Relaxed structures from a DFT study of interstitial C in Si3N4 (P63/m)

They can include metastable forms, forms that only their symmetry keeps from distorting, and reference structures, such as a clean host or a free molecule. Many lattices were held, and may come from another functional. Learned potentials proposed many of the starting structures, and made any amorphous part.

A supercell with the defect (1 C, 48 N and 36 Si atoms, charge +4), relaxed in r2SCAN:
85
Lattice="3.8027 -6.5865 -5.8122 3.8027 6.5865 -5.8122 7.6055 0 5.8122" pbc="T T T"
N 6.216 -2.007 -9.426
N 9.965 -0.185 -9.441
Si 5.396 -1.569 -7.969
Si 9.867 -1.092 -7.996
N 5.275 0.162 -7.976
N 8.934 1.96 -8.001
Si 7.392 2.725 -7.961
N 10.016 -0.212 -6.554
Si 9.82 1.519 -6.56
Si 7.794 -2.675 -6.517
N 6.217 -2 -6.523
Si 5.167 1.122 -6.544
N 6.56 2.191 -6.546
N 11.416 -2.195 -5.181
N 5.116 -4.627 -5.064
Si 3.581 -3.851 -5.115
N 3.804 -2.161 -5.056
N 8.627 -2.178 -5.088
Si 5.404 -1.517 -5.089
Si 10.024 -1.17 -5.092
N 5.219 0.203 -5.093
N 12.882 0.173 -5.095
N 8.99 1.956 -5.094
Si 7.375 2.476 -5.101
N 4.805 4.382 -5.082
Si 6.066 5.502 -5.076
Si 13.008 -1.556 -5.045
N 7.608 4.398 -4.9
Si 5.997 -5.023 -3.636
N 7.59 -4.384 -3.626
N 10.386 -4.387 -3.644
N 2.575 -4.194 -3.622
Si 7.824 -2.661 -3.631
N 6.232 -1.976 -3.646
N 2.409 -0.189 -3.623
N 10.025 -0.218 -3.646
Si 12.766 1.013 -3.622
Si 5.129 1.132 -3.646
Si 9.836 1.489 -3.64
N 6.574 2.137 -3.637
N 11.436 2.118 -3.638
N 3.784 2.186 -3.639
Si 3.983 3.881 -3.628
C 8.158 4.43 -3.639
N 9.48 4.595 -3.639
N 7.607 4.399 -2.379
Si 11.186 -3.899 -2.185
N 8.636 -2.18 -2.182
N 11.405 -2.195 -2.188
Si 5.413 -1.497 -2.229
Si 10.031 -1.16 -2.184
Si 2.442 -1.103 -2.164
N 5.203 0.217 -2.182
N 8.997 1.968 -2.193
Si 7.383 2.48 -2.172
N 4.791 4.392 -2.177
N 3.817 -2.162 -2.085
Si 9.302 5.208 -1.996
N 6.278 -1.967 -0.791
Si 5.145 1.201 -0.761
N 11.414 2.175 -0.758
Si 9 -5.393 -0.692
N 7.599 -4.394 -0.711
N 10.369 -4.363 -0.72
Si 7.866 -2.691 -0.729
N 2.388 -0.191 -0.7
N 10.001 -0.197 -0.74
Si 9.822 1.514 -0.719
Si 2.173 1.55 -0.718
N 3.768 2.204 -0.717
N 6.568 2.196 -0.732
Si 11.654 3.864 -0.745
N 10.076 4.589 -0.678
Si 5.503 -1.371 0.535
N 8.655 -2.177 0.737
Si 10.048 -1.102 0.718
N 5.236 0.263 0.704
N 8.976 1.972 0.718
Si 7.401 2.677 0.723
Si 8.583 -3.086 2.177
Si 5.185 1.212 2.177
Si 9.791 1.528 2.186
N 8.667 -2.186 3.629
N 8.953 1.962 3.639
N 5.254 0.26 3.651

A supercell with the defect (1 C, 48 N and 36 Si atoms, charge +4), relaxed in HSE06:
85
Lattice="3.8027 -6.5865 -5.8122 3.8027 6.5865 -5.8122 7.6055 0 5.8122" pbc="T T T"
N 6.216 -2.007 -9.427
N 9.967 -0.183 -9.442
Si 5.395 -1.571 -7.97
Si 9.867 -1.09 -7.997
N 5.271 0.159 -7.976
N 8.935 1.962 -8
Si 7.392 2.726 -7.961
N 10.015 -0.21 -6.555
Si 9.82 1.521 -6.558
Si 7.796 -2.675 -6.516
N 6.218 -2 -6.524
Si 5.166 1.121 -6.544
N 6.561 2.189 -6.547
N 11.417 -2.195 -5.186
N 5.117 -4.624 -5.063
Si 3.581 -3.85 -5.116
N 3.805 -2.161 -5.053
N 8.629 -2.178 -5.087
Si 5.405 -1.518 -5.089
Si 10.026 -1.169 -5.093
N 5.219 0.203 -5.092
N 12.879 0.171 -5.096
N 8.99 1.958 -5.091
Si 7.374 2.477 -5.101
N 4.803 4.385 -5.082
Si 6.065 5.504 -5.078
Si 13.009 -1.558 -5.047
N 7.603 4.398 -4.898
Si 5.998 -5.02 -3.635
N 7.591 -4.383 -3.625
N 10.386 -4.389 -3.645
N 2.575 -4.196 -3.622
Si 7.826 -2.661 -3.63
N 6.235 -1.976 -3.647
N 2.41 -0.188 -3.624
N 10.027 -0.218 -3.646
Si 12.763 1.008 -3.621
Si 5.128 1.132 -3.646
Si 9.838 1.49 -3.639
N 6.573 2.138 -3.637
N 11.44 2.117 -3.636
N 3.785 2.186 -3.639
Si 3.984 3.882 -3.628
C 8.151 4.433 -3.64
N 9.463 4.603 -3.64
N 7.604 4.399 -2.382
Si 11.185 -3.9 -2.186
N 8.637 -2.18 -2.18
N 11.405 -2.196 -2.189
Si 5.416 -1.499 -2.23
Si 10.033 -1.16 -2.184
Si 2.445 -1.102 -2.164
N 5.204 0.216 -2.181
N 8.998 1.968 -2.192
Si 7.383 2.481 -2.173
N 4.79 4.394 -2.177
N 3.82 -2.161 -2.083
Si 9.291 5.208 -1.994
N 6.277 -1.969 -0.789
Si 5.144 1.202 -0.762
N 11.415 2.175 -0.758
Si 8.998 -5.394 -0.691
N 7.599 -4.393 -0.707
N 10.369 -4.366 -0.721
Si 7.869 -2.691 -0.726
N 2.388 -0.189 -0.701
N 10.003 -0.196 -0.741
Si 9.823 1.515 -0.718
Si 2.174 1.553 -0.718
N 3.769 2.205 -0.717
N 6.569 2.195 -0.734
Si 11.656 3.864 -0.746
N 10.076 4.59 -0.682
Si 5.49 -1.371 0.53
N 8.662 -2.181 0.739
Si 10.051 -1.102 0.718
N 5.234 0.264 0.703
N 8.977 1.974 0.719
Si 7.401 2.677 0.722
Si 8.596 -3.091 2.178
Si 5.184 1.211 2.177
Si 9.792 1.529 2.186
N 8.675 -2.19 3.63
N 8.954 1.965 3.64
N 5.25 0.26 3.652

A supercell with the defect (1 C, 48 N and 36 Si atoms, charge +4), relaxed in PBEsol:
85
Lattice="3.8027 -6.5865 -5.8122 3.8027 6.5865 -5.8122 7.6055 0 5.8122" pbc="T T T"
N 6.229 -2.019 -9.422
N 9.986 -0.174 -9.441
Si 5.404 -1.583 -7.969
Si 9.886 -1.083 -7.993
N 5.274 0.15 -7.977
N 8.92 1.96 -8.003
Si 7.375 2.723 -7.965
N 10.028 -0.197 -6.551
Si 9.811 1.534 -6.561
N 6.537 2.196 -6.551
Si 7.813 -2.678 -6.516
N 6.224 -2.016 -6.523
Si 5.156 1.109 -6.544
N 11.417 -2.193 -5.188
N 5.102 -4.627 -5.063
Si 3.564 -3.852 -5.113
N 3.799 -2.162 -5.051
N 8.642 -2.173 -5.087
Si 5.407 -1.534 -5.09
Si 10.035 -1.155 -5.091
N 5.22 0.189 -5.093
N 12.878 0.161 -5.095
N 8.976 1.968 -5.096
Si 7.355 2.489 -5.104
N 4.825 4.383 -5.08
Si 6.086 5.511 -5.078
Si 13.015 -1.571 -5.04
N 7.61 4.395 -4.903
N 6.239 -1.997 -3.65
Si 5.993 -5.013 -3.636
N 7.592 -4.386 -3.626
N 10.37 -4.389 -3.643
N 2.559 -4.196 -3.624
Si 7.841 -2.666 -3.633
N 2.419 -0.173 -3.624
N 10.036 -0.201 -3.645
Si 12.745 1.006 -3.622
Si 5.121 1.119 -3.646
Si 9.824 1.508 -3.64
N 6.554 2.146 -3.636
N 11.427 2.131 -3.639
N 3.785 2.187 -3.639
Si 4.005 3.881 -3.626
C 8.16 4.424 -3.638
N 9.489 4.572 -3.638
N 7.608 4.396 -2.375
Si 11.168 -3.896 -2.184
N 8.652 -2.176 -2.185
N 11.406 -2.193 -2.19
Si 5.416 -1.517 -2.234
Si 2.45 -1.089 -2.166
Si 10.042 -1.145 -2.185
N 5.204 0.201 -2.182
N 8.986 1.983 -2.191
Si 7.364 2.491 -2.17
N 4.809 4.394 -2.174
N 3.814 -2.164 -2.079
Si 9.309 5.187 -1.988
N 6.286 -1.992 -0.803
Si 5.135 1.185 -0.761
N 11.413 2.175 -0.76
Si 8.987 -5.409 -0.691
N 7.598 -4.395 -0.711
N 10.349 -4.362 -0.72
Si 7.886 -2.694 -0.732
N 2.402 -0.176 -0.701
N 10.008 -0.181 -0.742
Si 9.814 1.532 -0.719
Si 2.166 1.565 -0.717
N 3.768 2.203 -0.715
N 6.549 2.197 -0.727
Si 11.676 3.862 -0.742
N 10.088 4.571 -0.666
Si 5.51 -1.394 0.527
N 8.653 -2.156 0.736
Si 10.054 -1.087 0.717
N 5.236 0.245 0.705
N 8.966 1.984 0.719
Si 7.384 2.681 0.725
Si 8.588 -3.075 2.176
Si 5.177 1.193 2.178
Si 9.785 1.545 2.186
N 8.667 -2.166 3.627
N 8.941 1.97 3.641
N 5.252 0.243 3.651

A supercell with the defect (1 C, 48 N and 36 Si atoms, charge +4), relaxed in RPBE:
85
Lattice="3.8027 -6.5865 -5.8122 3.8027 6.5865 -5.8122 7.6055 0 5.8122" pbc="T T T"
N 6.23 -2.015 -9.423
N 9.98 -0.176 -9.441
Si 5.405 -1.579 -7.97
Si 9.883 -1.084 -7.994
N 5.283 0.154 -7.978
N 8.917 1.954 -8.003
Si 7.376 2.723 -7.965
N 10.026 -0.201 -6.552
Si 9.811 1.53 -6.562
Si 7.809 -2.677 -6.516
N 6.224 -2.012 -6.523
Si 5.159 1.111 -6.544
N 6.54 2.196 -6.55
N 11.417 -2.193 -5.188
N 5.099 -4.633 -5.062
Si 3.565 -3.852 -5.113
N 3.797 -2.161 -5.052
N 8.637 -2.17 -5.087
Si 5.406 -1.531 -5.09
Si 10.032 -1.158 -5.091
N 5.226 0.192 -5.093
N 12.888 0.165 -5.095
N 8.976 1.959 -5.097
Si 7.359 2.484 -5.103
N 4.824 4.382 -5.08
Si 6.083 5.51 -5.078
Si 13.015 -1.567 -5.041
N 7.615 4.396 -4.907
Si 5.992 -5.015 -3.636
N 7.591 -4.387 -3.626
N 10.374 -4.387 -3.643
N 2.561 -4.195 -3.624
Si 7.837 -2.664 -3.632
N 6.237 -1.993 -3.649
N 2.413 -0.176 -3.624
N 10.032 -0.206 -3.645
Si 12.749 1.01 -3.623
Si 5.122 1.12 -3.646
Si 9.822 1.501 -3.64
N 6.558 2.141 -3.636
N 11.424 2.129 -3.64
N 3.784 2.186 -3.638
Si 4.002 3.881 -3.626
C 8.168 4.422 -3.638
N 9.504 4.568 -3.638
N 7.614 4.397 -2.37
Si 11.171 -3.895 -2.184
N 8.646 -2.173 -2.185
N 11.407 -2.192 -2.191
Si 5.413 -1.514 -2.233
Si 2.443 -1.091 -2.166
Si 10.039 -1.148 -2.184
N 5.208 0.203 -2.181
N 8.986 1.974 -2.191
Si 7.368 2.486 -2.17
N 4.807 4.394 -2.174
N 3.811 -2.163 -2.079
Si 9.316 5.191 -1.991
N 6.285 -1.989 -0.802
Si 5.138 1.187 -0.76
N 11.413 2.174 -0.76
Si 8.992 -5.407 -0.692
N 7.598 -4.396 -0.712
N 10.352 -4.36 -0.721
Si 7.882 -2.694 -0.732
N 2.397 -0.179 -0.701
N 10.002 -0.185 -0.742
Si 9.814 1.527 -0.718
Si 2.165 1.562 -0.716
N 3.767 2.202 -0.713
N 6.553 2.197 -0.728
Si 11.673 3.862 -0.742
N 10.089 4.575 -0.667
Si 5.517 -1.389 0.53
N 8.637 -2.148 0.74
Si 10.047 -1.089 0.718
N 5.245 0.248 0.706
N 8.965 1.978 0.719
Si 7.387 2.681 0.725
Si 8.581 -3.074 2.176
Si 5.181 1.197 2.178
Si 9.784 1.542 2.187
N 8.652 -2.157 3.624
N 5.262 0.246 3.65
N 8.939 1.964 3.641
